Relaxed structures from a DFT study of the reaction PH3(g) → PH2* + H* (dissociative adsorption) at the two atoms of one dimer (bare Ge and bare Ge) on clean Ge(001)-2×1, strained by −1.5% in its plane

They can include metastable forms and reference structures, such as a clean host or a free molecule. Learned potentials proposed many of the starting structures, and made any amorphous part.

A slab (Ge112H35P), relaxed in r2SCAN+rVV10 with the first 64 atoms held:
148
Lattice="15.761 0 0 0 15.761 0 0 0 25" pbc="T T F"
H 1.97 0.81 6
H 5.91 0.81 6
H 9.851 0.81 6
H 13.791 0.81 6
H 1.97 3.13 6
H 5.91 3.13 6
H 9.851 3.13 6
H 13.791 3.13 6
H 1.97 4.751 6
H 5.91 4.751 6
H 9.851 4.751 6
H 13.791 4.751 6
H 1.97 7.07 6
H 5.91 7.07 6
H 9.851 7.07 6
H 13.791 7.07 6
H 1.97 8.691 6
H 5.91 8.691 6
H 9.851 8.691 6
H 13.791 8.691 6
H 1.97 11.01 6
H 5.91 11.01 6
H 9.851 11.01 6
H 13.791 11.01 6
H 1.97 12.631 6
H 5.91 12.631 6
H 9.851 12.631 6
H 13.791 12.631 6
H 1.97 14.951 6
H 5.91 14.951 6
H 9.851 14.951 6
H 13.791 14.951 6
Ge 1.97 1.97 7.013
Ge 5.91 1.97 7.013
Ge 9.851 1.97 7.013
Ge 13.791 1.97 7.013
Ge 1.97 5.91 7.013
Ge 5.91 5.91 7.013
Ge 9.851 5.91 7.013
Ge 13.791 5.91 7.013
Ge 1.97 9.851 7.013
Ge 5.91 9.851 7.013
Ge 9.851 9.851 7.013
Ge 13.791 9.851 7.013
Ge 1.97 13.791 7.013
Ge 5.91 13.791 7.013
Ge 9.851 13.791 7.013
Ge 13.791 13.791 7.013
Ge 0 1.97 8.442
Ge 3.94 1.97 8.442
Ge 7.88 1.97 8.442
Ge 11.821 1.97 8.442
Ge 0 5.91 8.442
Ge 3.94 5.91 8.442
Ge 7.88 5.91 8.442
Ge 11.821 5.91 8.442
Ge 0 9.851 8.442
Ge 3.94 9.851 8.442
Ge 7.88 9.851 8.442
Ge 11.821 9.851 8.442
Ge 0 13.791 8.442
Ge 3.94 13.791 8.442
Ge 7.88 13.791 8.442
Ge 11.821 13.791 8.442
Ge 4.002 0 9.871
Ge 11.874 0 9.871
Ge 15.746 0 9.865
Ge 3.958 3.94 9.865
Ge 7.825 3.94 9.867
Ge 11.834 3.94 9.864
Ge 15.702 3.941 9.868
Ge 4.002 7.88 9.871
Ge 7.862 7.884 9.861
Ge 11.875 7.88 9.871
Ge 15.746 7.881 9.866
Ge 3.957 11.821 9.867
Ge 7.824 11.821 9.87
Ge 11.834 11.82 9.866
Ge 15.7 11.821 9.87
Ge 7.862 15.758 9.861
Ge 1.996 0.001 11.209
Ge 1.947 3.94 11.206
Ge 9.826 3.938 11.209
Ge 1.996 7.882 11.209
Ge 9.864 7.882 11.206
Ge 1.945 11.821 11.209
Ge 9.827 11.819 11.215
Ge 9.864 15.759 11.206
Ge 5.944 0.002 11.385
Ge 13.819 -0.001 11.38
Ge 5.886 3.941 11.381
Ge 13.763 3.94 11.378
Ge 5.944 7.878 11.386
Ge 13.819 7.88 11.381
Ge 5.884 11.821 11.384
Ge 13.759 11.821 11.384
Ge 1.976 1.972 12.614
Ge 9.855 1.96 12.601
Ge 1.977 5.909 12.613
Ge 9.856 5.917 12.598
Ge 9.853 9.848 12.62
Ge 1.974 9.851 12.617
Ge 1.974 13.791 12.615
Ge 9.853 13.791 12.616
Ge 5.932 1.975 12.859
Ge 13.79 1.97 12.85
Ge 5.933 5.907 12.86
Ge 13.791 5.91 12.852
Ge 13.791 9.849 12.856
Ge 5.92 9.85 12.857
Ge 5.92 13.791 12.858
Ge 13.792 13.792 12.857
Ge 3.873 1.837 14.211
Ge 11.718 1.842 14.167
Ge 0.079 2.095 14.208
Ge 7.983 2.124 14.222
Ge 0.081 5.781 14.208
Ge 7.987 5.76 14.22
Ge 3.873 6.049 14.211
Ge 11.718 6.043 14.167
Ge 3.869 9.722 14.214
Ge 11.746 9.718 14.22
Ge 0.079 9.983 14.215
Ge 7.966 9.984 14.226
Ge 0.081 13.654 14.216
Ge 7.969 13.659 14.222
Ge 3.868 13.925 14.213
Ge 11.745 13.928 14.218
Ge 8.871 0.009 15.009
Ge 2.978 3.943 15.019
Ge 0.988 7.881 15.016
Ge 8.873 7.876 15.01
Ge 2.962 11.823 15.017
Ge 10.841 11.823 15.025
Ge 0.988 15.756 15.017
Ge 10.962 3.944 15.198
Ge 11.248 0.02 15.832
Ge 0.595 3.938 15.834
Ge 11.251 7.862 15.834
Ge 3.368 0.002 15.853
Ge 8.477 3.942 15.9
Ge 3.366 7.883 15.853
Ge 0.586 11.819 15.855
Ge 8.464 11.822 15.862
H 13.659 3.946 16.991
P 12.26 3.906 17.203
H 12.139 2.764 18.018
H 12.094 4.939 18.146

A slab (Ge112H35P), relaxed in r2SCAN+rVV10 with the first 64 atoms held:
148
Lattice="15.761 0 0 0 15.761 0 0 0 25" pbc="T T F"
H 1.97 0.81 6
H 5.91 0.81 6
H 9.851 0.81 6
H 13.791 0.81 6
H 1.97 3.13 6
H 5.91 3.13 6
H 9.851 3.13 6
H 13.791 3.13 6
H 1.97 4.751 6
H 5.91 4.751 6
H 9.851 4.751 6
H 13.791 4.751 6
H 1.97 7.07 6
H 5.91 7.07 6
H 9.851 7.07 6
H 13.791 7.07 6
H 1.97 8.691 6
H 5.91 8.691 6
H 9.851 8.691 6
H 13.791 8.691 6
H 1.97 11.01 6
H 5.91 11.01 6
H 9.851 11.01 6
H 13.791 11.01 6
H 1.97 12.631 6
H 5.91 12.631 6
H 9.851 12.631 6
H 13.791 12.631 6
H 1.97 14.951 6
H 5.91 14.951 6
H 9.851 14.951 6
H 13.791 14.951 6
Ge 1.97 1.97 7.013
Ge 5.91 1.97 7.013
Ge 9.851 1.97 7.013
Ge 13.791 1.97 7.013
Ge 1.97 5.91 7.013
Ge 5.91 5.91 7.013
Ge 9.851 5.91 7.013
Ge 13.791 5.91 7.013
Ge 1.97 9.851 7.013
Ge 5.91 9.851 7.013
Ge 9.851 9.851 7.013
Ge 13.791 9.851 7.013
Ge 1.97 13.791 7.013
Ge 5.91 13.791 7.013
Ge 9.851 13.791 7.013
Ge 13.791 13.791 7.013
Ge 0 1.97 8.442
Ge 3.94 1.97 8.442
Ge 7.88 1.97 8.442
Ge 11.821 1.97 8.442
Ge 0 5.91 8.442
Ge 3.94 5.91 8.442
Ge 7.88 5.91 8.442
Ge 11.821 5.91 8.442
Ge 0 9.851 8.442
Ge 3.94 9.851 8.442
Ge 7.88 9.851 8.442
Ge 11.821 9.851 8.442
Ge 0 13.791 8.442
Ge 3.94 13.791 8.442
Ge 7.88 13.791 8.442
Ge 11.821 13.791 8.442
Ge 4.004 -0.001 9.87
Ge 7.863 0.004 9.861
Ge 11.876 0 9.87
Ge 15.747 0 9.866
Ge 3.956 3.94 9.866
Ge 7.823 3.94 9.87
Ge 11.833 3.94 9.867
Ge 15.699 3.941 9.87
Ge 4.004 7.881 9.87
Ge 7.863 7.877 9.86
Ge 11.876 7.88 9.871
Ge 15.746 7.881 9.866
Ge 3.958 11.82 9.866
Ge 7.824 11.821 9.867
Ge 11.833 11.82 9.864
Ge 15.701 11.821 9.868
Ge 1.998 0 11.209
Ge 9.866 0.002 11.206
Ge 1.943 3.94 11.208
Ge 9.825 3.94 11.216
Ge 1.998 7.88 11.207
Ge 9.865 7.88 11.207
Ge 1.945 11.819 11.205
Ge 9.825 11.818 11.21
Ge 13.82 0 11.38
Ge 5.883 3.939 11.383
Ge 13.758 3.942 11.384
Ge 5.946 7.883 11.383
Ge 13.82 7.88 11.382
Ge 5.886 11.822 11.38
Ge 13.761 11.819 11.38
Ge 5.945 15.758 11.385
Ge 1.974 1.97 12.617
Ge 9.853 1.968 12.62
Ge 1.973 5.911 12.614
Ge 9.852 5.913 12.617
Ge 9.857 9.841 12.604
Ge 1.977 9.851 12.615
Ge 1.978 13.788 12.613
Ge 9.858 13.799 12.598
Ge 5.92 1.969 12.856
Ge 13.791 1.969 12.855
Ge 5.92 5.91 12.854
Ge 13.792 5.912 12.859
Ge 13.79 9.849 12.854
Ge 5.934 9.855 12.854
Ge 5.933 13.788 12.859
Ge 13.79 13.79 12.852
Ge 3.87 1.839 14.214
Ge 11.748 1.837 14.222
Ge 0.078 2.105 14.214
Ge 7.964 2.1 14.225
Ge 0.083 5.778 14.217
Ge 7.965 5.776 14.221
Ge 3.871 6.045 14.208
Ge 11.744 6.048 14.221
Ge 3.877 9.717 14.206
Ge 11.719 9.719 14.174
Ge 0.08 9.977 14.211
Ge 7.982 10.003 14.22
Ge 7.986 13.639 14.218
Ge 0.08 13.661 14.207
Ge 3.874 13.93 14.21
Ge 11.719 13.923 14.168
Ge 0.984 0.003 15.013
Ge 2.966 3.943 15.015
Ge 10.84 3.942 15.026
Ge 0.997 7.878 15.02
Ge 8.863 7.887 15.011
Ge 2.982 11.822 15.019
Ge 8.872 15.753 15.01
Ge 10.962 11.823 15.195
Ge 11.242 7.898 15.837
Ge 0.598 11.821 15.835
Ge 11.249 15.742 15.834
Ge 3.362 0.002 15.851
Ge 0.587 3.94 15.855
Ge 8.461 3.94 15.861
Ge 3.382 7.883 15.85
Ge 8.477 11.822 15.895
H 13.595 11.851 17.114
P 12.187 11.815 17.245
H 12.018 10.695 18.081
H 11.966 12.873 18.149
